Relaxed surfaces of LiAl3Ti2O9 (P-3)

Miller indices refer to the conventional cell with roughly a = 4.9 Å, c = 13.5 Å. A slab's termination, or an adsorbate's site, needn't be the most stable one. Unless it was free, the lattice is the bulk crystal's, which may come from another functional.

A (11-22) slab (30 Al, 10 Li, 90 O and 20 Ti atoms), relaxed in PBEsol with the first 60 atoms held:
150
Lattice="8.4759 0 0 0 14.3329 0 0 0 27.2024" pbc="T T F"
Li 1.413 6.848 11.417
Al 5.651 14.078 11.394
O 4.363 1.261 11.64
O 6.943 1.258 11.633
O 0.009 3.52 11.622
O 1.408 1.332 11.836
O 2.932 3.589 11.81
O 5.535 3.583 11.795
Al 0 12.549 11.95
Ti 4.238 5.26 11.994
Ti 7.063 4.847 12.144
Al 2.825 12.097 12.114
O 1.363 8.908 12.268
O 5.736 6.18 12.414
O 4.374 8.959 12.408
O 8.34 6.21 12.494
O 6.977 8.988 12.489
O 2.875 6.261 12.634
Al 1.413 3.071 12.789
Ti 5.651 10.321 12.759
Ti 0 9.909 12.909
Al 4.238 2.619 12.953
O 1.306 11.579 13.093
O 7.179 11.585 13.108
O 2.83 13.837 13.067
O 4.229 11.648 13.281
O 5.77 13.91 13.27
O 8.351 13.908 13.262
Al 7.063 1.091 13.508
Li 2.825 8.32 13.485
Al 1.413 0.58 13.694
Li 5.651 7.683 13.717
O 0.125 2.096 13.94
O 2.705 2.093 13.933
O 4.247 4.356 13.921
O 5.646 2.167 14.135
O 1.297 4.419 14.095
O 7.17 4.424 14.11
Al 4.238 13.384 14.249
Ti 0 6.095 14.294
Ti 2.825 5.683 14.444
Al 7.063 12.932 14.413
O 5.601 9.743 14.568
O 1.499 7.016 14.713
O 0.136 9.794 14.708
O 4.102 7.045 14.794
O 2.739 9.823 14.789
O 7.113 7.096 14.934
Al 5.651 3.907 15.089
Ti 1.413 11.156 15.059
Ti 4.238 10.744 15.208
Al 0 3.455 15.253
O 7.068 0.339 15.367
O 2.941 12.42 15.407
O 5.544 12.415 15.392
O 1.533 0.413 15.57
O 4.113 0.41 15.562
O 8.467 12.483 15.581
Al 2.825 1.926 15.808
Li 7.063 9.156 15.785
O 1.215 7.582 7.297
O 6.869 7.627 7.309
O 4.303 6.746 7.731
Ti 5.265 8.099 7.984
Ti 8.413 8.341 8.03
Li 2.474 6.634 8.433
O 4.309 9.936 8.406
O 7.092 10.128 8.42
O 2.816 12.539 8.434
O 0.014 12.62 8.491
O 5.623 12.604 8.539
O 1.265 10.05 8.568
Al 2.829 10.858 8.804
Al 5.684 10.937 9.051
Al 8.373 11.048 9.148
Li 5.389 5.612 9.174
Al 1.405 13.635 9.2
Al 4.182 13.604 9.164
Al 7.102 13.676 9.19
O 4.309 2.981 9.317
O 1.482 5.148 9.256
O 0.024 0.465 9.372
O 2.808 0.413 9.465
O 7.186 2.79 9.522
O 5.623 0.452 9.566
O 1.305 2.75 9.69
Ti 8.455 4.171 9.708
O 5.522 7.924 9.824
Ti 2.851 3.791 9.867
O 0.096 8.014 9.889
O 2.762 8.076 10.078
O 3.901 5.412 10.254
O 7.164 5.38 10.304
Al 5.622 2.238 10.352
Ti 1.374 9.2 10.487
Al 8.463 1.731 10.615
Ti 4.278 9.022 10.639
O 2.868 10.618 10.624
O 5.488 10.551 10.78
O 0.11 10.767 10.903
O 7.059 12.999 10.867
Li 7.023 7.411 11.016
O 1.521 13.057 10.999
O 4.118 13.112 10.979
Al 2.837 0.312 11.294
Al 5.639 1.359 15.908
O 4.358 2.892 16.224
O 6.955 2.947 16.204
Li 1.453 8.593 16.186
O 1.417 3.004 16.336
O 8.366 5.236 16.3
O 2.988 5.452 16.423
O 5.608 5.385 16.578
Ti 4.198 6.982 16.563
Al 0.013 14.273 16.587
Ti 7.102 6.804 16.715
O 1.312 10.624 16.899
O 4.575 10.592 16.949
Al 2.854 13.766 16.851
O 5.714 7.928 17.125
O 8.38 7.99 17.314
Ti 5.625 12.212 17.336
O 2.953 8.08 17.379
Ti 0.021 11.832 17.495
O 7.171 13.254 17.513
O 2.853 1.219 17.636
O 5.668 1.258 17.738
O 1.29 13.213 17.68
O 8.452 1.206 17.83
O 6.994 10.855 17.946
O 4.166 13.022 17.886
Al 1.374 2.328 18.012
Al 4.294 2.4 18.038
Al 7.071 2.368 18.002
Li 3.087 10.391 18.028
Al 0.103 4.956 18.055
Al 2.791 5.066 18.152
Al 5.646 5.146 18.398
O 7.211 5.954 18.635
O 2.853 3.399 18.664
O 8.462 3.384 18.712
O 5.66 3.465 18.768
O 1.384 5.875 18.783
O 4.167 6.068 18.796
Li 6.002 9.37 18.769
Ti 0.063 7.662 19.172
Ti 3.211 7.905 19.219
O 4.173 9.257 19.471
O 1.607 8.377 19.893
O 7.26 8.422 19.905

A (01-12) slab (18 Al, 6 Li, 54 O and 12 Ti atoms), relaxed in PBEsol:
90
Lattice="4.8936 0 0 0 15.9162 0 0 0 24.3159" pbc="T T F"
O 4.045 7.829 6.776
O 3.223 4.621 7.431
Li 2.589 6.85 7.521
O 3.21 10.422 7.473
O 4.092 1.993 7.62
Ti 4.632 9.151 7.637
O 4.105 12.954 7.678
O 3.221 15.45 7.724
Ti 4.668 3.763 7.886
Al 2.56 1.175 8.118
Al 2.592 12.066 8.064
Al 4.746 14.6 8.126
O 0.868 5.24 8.333
O 1.404 8.284 8.254
O 1.024 11.032 8.438
O 1.508 2.645 8.505
O 0.963 0.133 8.61
O 1.486 13.525 8.606
Ti 2.297 9.596 9.087
Ti 2.281 4.459 9.152
Li 0.05 6.901 9.277
O 3.949 8.794 9.348
Al 0.053 12.341 9.293
Al 0.026 1.557 9.352
Al 2.446 14.895 9.404
O 3.08 6.076 9.635
O 4.149 3.463 9.687
O 3.214 0.881 9.828
O 3.289 11.634 9.756
O 4.147 14.225 9.846
O 1.672 9.834 10.833
O 1.641 4.3 11.011
O 0.748 1.72 11.064
O 0.822 6.989 11.106
O 0.764 12.478 11.058
O 1.695 15.054 11.12
Li 4.785 9.013 11.177
Al 4.859 3.567 11.441
Ti 2.485 6.314 11.362
Al 2.445 0.97 11.484
Ti 2.406 11.407 11.454
Al 0.007 14.254 11.511
O 3.398 2.439 12.114
O 3.915 5.01 12.1
O 3.416 7.662 12.111
O 3.924 10.511 12.205
O 3.425 13.163 12.216
O 3.942 15.734 12.201
Al 0.001 1.287 12.832
Al 2.44 3.919 12.805
Ti 0.041 6.766 12.862
Al 2.481 14.606 12.875
Ti 4.855 11.859 12.954
Li 2.555 9.16 13.139
O 0.752 3.119 13.195
O 1.625 11.184 13.21
O 1.699 0.537 13.252
O 1.683 5.696 13.258
O 0.806 13.873 13.305
O 0.775 8.339 13.483
O 4.126 1.375 14.488
O 3.193 3.948 14.469
O 4.051 6.539 14.56
O 3.192 14.71 14.629
O 4.26 12.097 14.681
Al 0.001 3.278 14.912
Al 2.42 0.699 14.964
Al 2.393 5.833 15.023
O 3.392 9.379 14.968
Li 2.396 11.272 15.039
Ti 0.15 8.577 15.229
Ti 0.166 13.715 15.164
O 1.484 2.123 15.705
O 0.961 4.648 15.71
O 0.939 15.528 15.811
O 1.423 7.141 15.878
O 1.579 12.933 15.983
O 1.043 9.889 16.062
Al 4.78 1.082 16.198
Al 2.594 3.573 16.19
Al 4.748 6.107 16.252
Ti 2.672 14.41 16.429
O 4.119 2.723 16.591
O 3.235 5.219 16.638
O 3.248 0.264 16.696
Ti 2.708 9.022 16.679
O 4.131 7.751 16.843
Li 4.751 11.324 16.795
O 4.118 13.552 16.885
O 3.295 10.344 17.54

A (10-10) slab (18 Al, 6 Li, 54 O and 12 Ti atoms), relaxed in PBEsol:
90
Lattice="4.8936 0 0 0 13.4717 0 0 0 26.241" pbc="T T F"
O 4.339 0.855 6.762
O 3.242 5.525 7.02
O 1.509 8.568 7.216
O 1.184 11.713 7.428
Li 4.815 6.475 7.458
Al 0.158 2.172 7.632
O 1.742 2.892 7.577
Ti 0.293 9.87 7.61
O 3.395 10.355 7.73
Al 0.115 13.061 7.727
Ti 2.568 4.636 8.269
O 4.269 8.067 8.437
O 3.952 3.043 8.716
O 0.87 5.316 8.688
Ti 2.664 8.717 8.699
O 0.887 0.886 8.873
Al 2.44 11.467 8.965
Al 2.396 2.011 9.088
O 4.016 12.457 9.102
O 0.99 10.124 9.246
O 3.422 5.349 9.854
Ti 0.06 4.384 10.083
Li 0.09 7.206 10.211
O 1.942 7.924 10.248
O 3.267 10.194 10.217
O 1.675 3.172 10.254
Al 4.879 0.222 10.413
O 3.212 1.058 10.449
O 1.466 12.335 10.355
Al 4.883 11.038 10.503
Li 2.518 6.206 11.428
O 0.658 5.501 11.464
O 0.956 1.048 11.742
Ti 2.471 9.04 11.672
O 4.145 12.367 11.656
Al 2.436 13.208 11.741
Al 2.446 2.456 11.757
O 4.129 3.244 11.764
O 4.03 8.006 11.806
O 0.784 10.21 11.918
O 3.189 1.092 12.984
Al 4.878 1.971 13.041
Ti 4.873 4.742 12.997
O 1.668 8 13.021
O 1.476 3.265 13.102
O 3.418 10.207 13.139
O 3.225 5.472 13.22
Ti 0.021 8.73 13.244
Al 0.016 11.501 13.2
O 1.704 12.38 13.257
O 4.11 3.262 14.322
O 0.863 5.466 14.435
Al 2.458 0.264 14.5
O 0.765 10.227 14.477
Al 2.447 11.016 14.484
O 3.937 12.424 14.499
O 0.748 1.104 14.585
Ti 2.423 4.432 14.569
Li 2.375 7.266 14.813
O 4.235 7.97 14.777
Al 0.011 2.433 15.738
O 1.682 12.414 15.792
Al 0.014 13.249 15.828
O 3.427 1.136 15.886
O 1.626 3.278 16.024
O 2.951 5.548 15.993
Li 4.804 6.266 16.03
O 3.218 10.3 15.987
Ti 4.833 9.088 16.158
O 1.472 8.122 16.387
O 3.904 3.348 16.995
O 0.878 1.015 17.139
Al 2.498 11.461 17.153
Al 2.453 2.005 17.275
O 4.006 12.585 17.368
Ti 2.229 4.755 17.542
O 0.942 10.429 17.525
O 4.024 8.156 17.553
O 0.625 5.404 17.804
Ti 2.326 8.835 17.972
Al 4.778 0.411 18.514
O 1.498 3.117 18.511
Ti 4.6 3.602 18.631
Al 4.736 11.299 18.609
O 3.151 10.579 18.664
O 3.709 1.759 18.813
Li 0.079 6.996 18.783
O 3.384 4.904 19.025
O 1.651 7.946 19.221
O 0.555 12.617 19.479

A (11-20) slab (30 Al, 10 Li, 90 O and 20 Ti atoms), relaxed in PBEsol:
150
Lattice="8.4759 0 0 0 13.4717 0 0 0 26.4006" pbc="T T F"
O 5.52 8.17 7.177
O 0.084 3.048 7.358
O 0.104 8.025 7.418
O 2.741 8.199 7.389
O 3.007 2.827 7.499
O 2.772 12.603 7.505
O 5.554 2.712 7.582
O 5.755 5.179 7.764
Li 6.926 7.11 7.751
O 5.743 12.245 7.814
O 8.236 12.305 7.751
Ti 4.235 4.267 8.037
Ti 7.094 3.749 8.055
Ti 4.319 8.677 8.227
Ti 1.292 8.971 8.163
Li 1.267 6.363 8.306
Al 1.447 2.376 8.362
Al 4.067 11.828 8.38
Al 1.328 12.908 8.435
Al 7.038 0.016 8.519
Al 4.21 1.747 8.46
Al 7.03 11.073 8.538
O 8.133 5.282 8.836
O 2.948 5.225 8.901
O 0.155 0.978 8.987
O 3.091 10.334 8.962
O 5.657 10.051 9.094
O 2.681 1.076 9.199
O 5.631 0.924 9.338
O 8.464 10.189 9.304
O 1.382 7.928 9.746
O 4.348 3.235 9.752
O 7.151 3.099 9.902
O 4.452 7.903 9.934
O 1.264 3.196 9.968
O 7.065 12.318 10.017
O 1.521 12.306 10.136
O 4.1 12.387 10.144
O 7.029 7.91 10.15
Ti 8.393 4.701 10.51
Ti 2.82 4.364 10.626
Al 0.021 1.872 10.747
Ti 5.656 9.104 10.73
Al 2.859 10.982 10.723
Al 2.817 0.21 10.839
Al 5.667 2.34 10.78
Li 2.873 7.198 10.794
Ti 0.045 8.666 10.756
Li 5.652 6.485 10.868
Al 0.027 11.444 10.881
Al 5.626 13.15 10.875
O 1.451 5.496 11.18
O 4.061 5.468 11.43
O 4.369 1.077 11.525
O 6.958 1.054 11.498
O 7.067 5.368 11.543
O 1.364 10.177 11.529
O 7.216 10.172 11.601
O 1.394 1.055 11.704
O 4.246 10.202 11.742
O 8.471 3.221 12.177
O 5.589 7.96 12.337
O 2.822 12.385 12.307
O 5.529 3.221 12.393
O 2.917 3.262 12.357
O 0.182 7.98 12.468
O 5.766 12.348 12.525
O 8.356 12.361 12.506
O 2.759 8.003 12.586
Al 1.421 2.438 13.141
Ti 7.088 4.311 13.117
Ti 4.203 4.744 13.138
Li 1.382 6.336 13.051
Al 7.082 0.26 13.204
Al 4.259 1.949 13.184
Al 4.217 11.522 13.217
Al 1.394 13.212 13.197
Li 7.093 7.135 13.349
Ti 4.273 8.728 13.263
Ti 1.388 9.16 13.284
Al 7.055 11.033 13.26
O 5.717 5.468 13.815
O 0.12 1.11 13.895
O 2.71 1.124 13.876
O 8.294 5.491 13.933
O 5.559 10.21 14.044
O 2.947 10.25 14.008
O 5.654 1.086 14.094
O 2.887 5.512 14.063
O 0.005 10.251 14.223
O 4.23 3.27 14.659
O 7.082 12.417 14.696
O 1.26 3.3 14.8
O 7.112 3.295 14.872
O 1.409 8.104 14.857
O 1.518 12.417 14.902
O 4.107 12.395 14.876
O 4.414 8.003 14.971
O 7.025 7.975 15.22
Al 2.85 0.321 15.525
Al 8.449 2.027 15.52
Li 2.824 6.986 15.533
Ti 8.431 4.805 15.645
Li 5.603 6.274 15.606
Al 2.809 11.131 15.62
Al 5.659 13.261 15.562
Al 5.617 2.489 15.677
Ti 2.819 4.368 15.671
Al 8.455 11.6 15.654
Ti 5.656 9.108 15.775
Ti 0.083 8.771 15.891
O 4.376 1.085 16.257
O 6.954 1.165 16.265
O 1.447 5.562 16.25
O 1.411 1.153 16.383
O 7.212 10.275 16.432
O 4.024 5.569 16.466
O 1.325 10.373 16.499
O 4.128 10.237 16.648
O 7.093 5.543 16.654
O 0.012 3.282 17.097
O 2.844 12.548 17.062
O 5.795 12.396 17.201
O 2.819 3.421 17.307
O 5.385 3.137 17.439
O 8.321 12.493 17.413
O 5.528 8.246 17.499
O 0.343 8.19 17.565
Al 1.446 2.399 17.862
Al 4.266 11.725 17.941
Al 1.438 13.456 17.882
Al 7.148 0.564 17.966
Al 4.409 1.643 18.021
Al 7.029 11.095 18.038
Li 7.209 7.109 18.095
Ti 7.184 4.501 18.238
Ti 4.157 4.794 18.173
Ti 1.382 9.723 18.345
Ti 4.241 9.204 18.364
O 0.24 1.166 18.65
O 2.733 1.226 18.586
Li 1.55 6.361 18.65
O 2.721 8.293 18.637
O 2.922 10.76 18.818
O 5.704 0.868 18.895
O 5.469 10.645 18.902
O 5.735 5.273 19.011
O 8.372 5.447 18.983
O 8.392 10.424 19.042
O 2.956 5.302 19.224

A (01-11) slab (18 Al, 6 Li, 54 O and 12 Ti atoms), relaxed in PBEsol:
90
Lattice="4.8936 0 0 -2.4468 14.1225 0 0 0 27.3995" pbc="T T F"
O -1.684 11.061 7.291
O 1.338 9.01 7.43
Ti -0.11 10.128 7.593
O 3.239 6.208 8.3
O -0.722 13.354 8.284
Li -0.049 7.105 8.434
Al 2.643 12.471 8.435
O 0.964 11.277 8.573
O -0.846 9.006 8.771
Ti 2.332 9.731 8.848
O 0.756 1.58 8.971
Al 2.305 0.741 9.172
O 1.515 13.62 9.336
O 1.664 3.997 9.569
Al 0.157 3.082 9.791
Ti 2.589 5.71 9.78
O -1.637 11.44 9.835
Al 0.023 12.404 9.797
O 3.404 1.945 10.024
O 0.916 6.592 9.997
Al -0.012 0.665 10.497
O 1.714 9.403 10.463
O 4.003 4.364 10.566
O -0.744 13.935 10.705
Li 0.01 8.454 10.94
Al 2.457 3.237 11.125
O 3.488 6.842 11.108
O 0.76 2.284 11.367
O 0.766 11.937 11.392
Ti 0.115 5.845 11.487
Ti 2.444 10.852 11.648
O 1.731 4.783 12.007
O -0.961 9.802 11.996
O 4.132 0.279 12.154
Li 2.549 8.028 12.375
Al 0.011 13.568 12.363
O 0.71 7.355 12.589
O -1.534 12.279 12.659
O 3.216 2.781 12.81
Al 0.002 1.946 13.008
O 1.612 10.112 13.139
Ti -0.032 10.912 13.189
O 1.477 0.655 13.364
O -0.739 5.276 13.511
Al 2.473 4.44 13.627
Al 2.421 13.498 13.772
O 0.739 12.662 13.888
O 0.97 3.16 14.035
Ti 0.032 7.026 14.21
O 3.281 7.826 14.26
Al 2.445 1.869 14.392
O 4.124 1.034 14.589
O 1.534 5.659 14.741
O -0.71 10.583 14.811
Al -0.011 4.37 15.037
Li 2.345 9.909 15.025
O 3.208 3.536 15.245
O 0.961 8.135 15.404
O -1.731 13.155 15.392
Ti 2.45 7.085 15.751
Ti -0.115 12.093 15.912
O 1.687 1.531 16.032
O -0.766 6.001 16.008
Al -0.01 0.578 16.275
O 1.406 11.096 16.292
Li -0.01 9.484 16.46
O 0.744 4.002 16.695
O 0.891 13.574 16.834
Al 2.459 3.15 16.903
O 3.18 8.535 16.937
O 3.937 1.87 17.375
O -0.916 11.346 17.402
Al 2.29 0.733 17.609
Al -0.023 5.534 17.603
O 1.637 6.498 17.565
Ti 2.305 12.228 17.62
O -1.664 13.94 17.83
O 3.379 4.317 18.064
Al 0.142 3.074 18.227
O 1.691 2.235 18.429
Ti 2.562 8.207 18.552
O 0.846 8.932 18.628
O -0.964 6.661 18.827
Al 2.251 5.466 18.965
Li 0.049 10.833 18.966
O 0.722 4.584 19.115
O 1.655 11.73 19.1
Ti 0.11 7.81 19.807
O -1.338 8.928 19.97
O 1.684 6.877 20.109

A (2-1-12) slab (30 Al, 10 Li, 90 O and 20 Ti atoms), relaxed in PBEsol with the first 60 atoms held:
150
Lattice="8.4759 0 0 0 14.3329 0 0 0 27.0802" pbc="T T F"
O 5.77 9.404 11.329
O 8.351 9.407 11.321
O 1.408 11.67 11.355
Ti 2.825 0.67 11.548
Al 7.063 7.92 11.578
Ti 0 1.083 11.698
Al 4.238 8.372 11.742
O 1.363 4.54 11.95
O 2.941 6.889 12.012
O 5.544 6.895 11.997
O 4.374 4.489 12.089
O 6.977 4.46 12.17
O 8.467 6.826 12.185
Li 5.651 2.671 12.274
Al 1.413 9.901 12.297
Li 2.825 3.308 12.506
Al 7.063 10.411 12.483
O 1.499 1.52 12.61
O 0.009 13.486 12.595
O 4.102 1.49 12.691
O 7.113 1.439 12.831
O 2.932 13.417 12.784
O 5.535 13.423 12.769
Al 4.238 11.94 13.038
Ti 0 4.896 13.083
Ti 5.651 5.309 13.233
Al 1.413 12.392 13.202
O 7.068 8.642 13.426
O 0.125 10.905 13.459
O 2.705 10.908 13.452
O 1.533 8.569 13.628
O 4.113 8.571 13.621
O 5.646 10.834 13.655
Ti 7.063 14.168 13.848
Al 2.825 7.085 13.878
Ti 4.238 0.247 13.997
Al 0 7.537 14.042
O 5.601 3.704 14.249
O 1.306 6.059 14.296
O 7.179 6.054 14.311
O 0.136 3.654 14.389
O 2.739 3.624 14.47
O 4.229 5.991 14.485
Li 1.413 1.836 14.574
Al 5.651 9.065 14.597
Li 7.063 2.473 14.806
Al 2.825 9.576 14.783
O 5.736 0.684 14.91
O 4.247 12.65 14.895
O 8.34 0.655 14.991
O 2.875 0.604 15.131
O 1.297 12.587 15.069
O 7.17 12.582 15.084
Al 0 11.105 15.338
Ti 4.238 4.061 15.383
Ti 1.413 4.473 15.532
Al 5.651 11.557 15.502
O 2.83 7.807 15.725
O 4.363 10.07 15.759
O 6.943 10.073 15.751
O 1.217 5.703 7.157
O 6.966 6.79 7.356
Li 2.942 5.174 7.672
O 4.055 7.666 7.671
O 3.708 3.456 7.881
O 2.746 13.832 8.044
O 8.37 0.885 8.092
O 5.34 0.885 8.21
Ti 0.109 6.368 8.209
Ti 5.612 7.155 8.504
Al 7.202 11.883 8.644
Al 4.35 13.809 8.639
Al 1.173 14.142 8.656
Al 3.019 8.568 8.901
O 7.033 10.198 8.869
O 5.588 12.487 8.861
O 0.216 12.621 8.937
Ti 4.246 2.354 9.011
O 1.556 9.976 9.048
O 4.008 10.172 9.077
Ti 7.015 1.349 9.185
O 1.295 7.586 9.3
O 5.459 5.54 9.396
Al 0.021 9.117 9.529
O 0.112 5.24 9.721
O 7.183 7.779 9.728
O 5.878 2.796 9.764
O 2.733 5.308 9.853
O 4.229 7.706 10.044
Al 5.472 10.548 9.985
Li 1.377 3.459 10.05
Li 6.919 4.351 10.174
Al 2.729 10.848 10.207
O 2.877 2.135 10.315
O 8.272 2.272 10.362
O 4.233 14.177 10.394
O 1.261 14.247 10.498
O 7.068 14.26 10.46
Ti 4.234 5.803 10.743
Ti 1.358 6.105 10.83
Al 0.073 12.802 10.832
O 6.967 11.781 11.041
Al 5.606 13.159 10.977
O 4.369 11.673 11.135
O 2.802 9.428 11.295
O 1.436 10.048 15.786
O 8.345 7.804 15.946
O 5.747 7.696 16.039
Al 7.108 6.318 16.103
Al 4.165 6.675 16.248
Ti 2.88 13.372 16.251
Ti 0.004 13.674 16.337
O 2.977 5.23 16.582
O 5.646 5.217 16.62
O 4.441 2.872 16.718
O 0.005 5.299 16.686
O 1.361 3.009 16.765
Li 5.795 0.793 16.906
Al 1.509 8.629 16.873
Li 2.861 1.684 17.03
O 0.009 11.771 17.036
Al 7.241 8.929 17.095
O 1.505 14.169 17.227
O 6.836 2.348 17.316
O 5.531 11.698 17.352
O 4.125 14.237 17.359
Al 4.217 10.359 17.551
O 7.255 13.937 17.684
O 2.943 11.891 17.78
Ti 5.698 3.795 17.895
O 0.23 9.304 18.003
O 2.682 9.5 18.032
Ti 8.468 2.789 18.069
O 4.022 6.856 18.144
O 7.125 6.99 18.219
O 5.681 9.278 18.211
Al 1.219 10.909 18.179
Al 3.065 5.335 18.424
Al 8.364 5.668 18.441
Al 5.512 7.593 18.436
Ti 7.102 12.322 18.576
O 7.374 4.259 18.87
Ti 4.129 13.108 18.871
O 4.344 4.258 18.989
O 1.492 5.645 19.036
O 0.53 1.687 19.2
O 0.183 11.811 19.409
Li 1.295 14.303 19.408
O 5.748 12.687 19.724
O 3.021 13.774 19.923
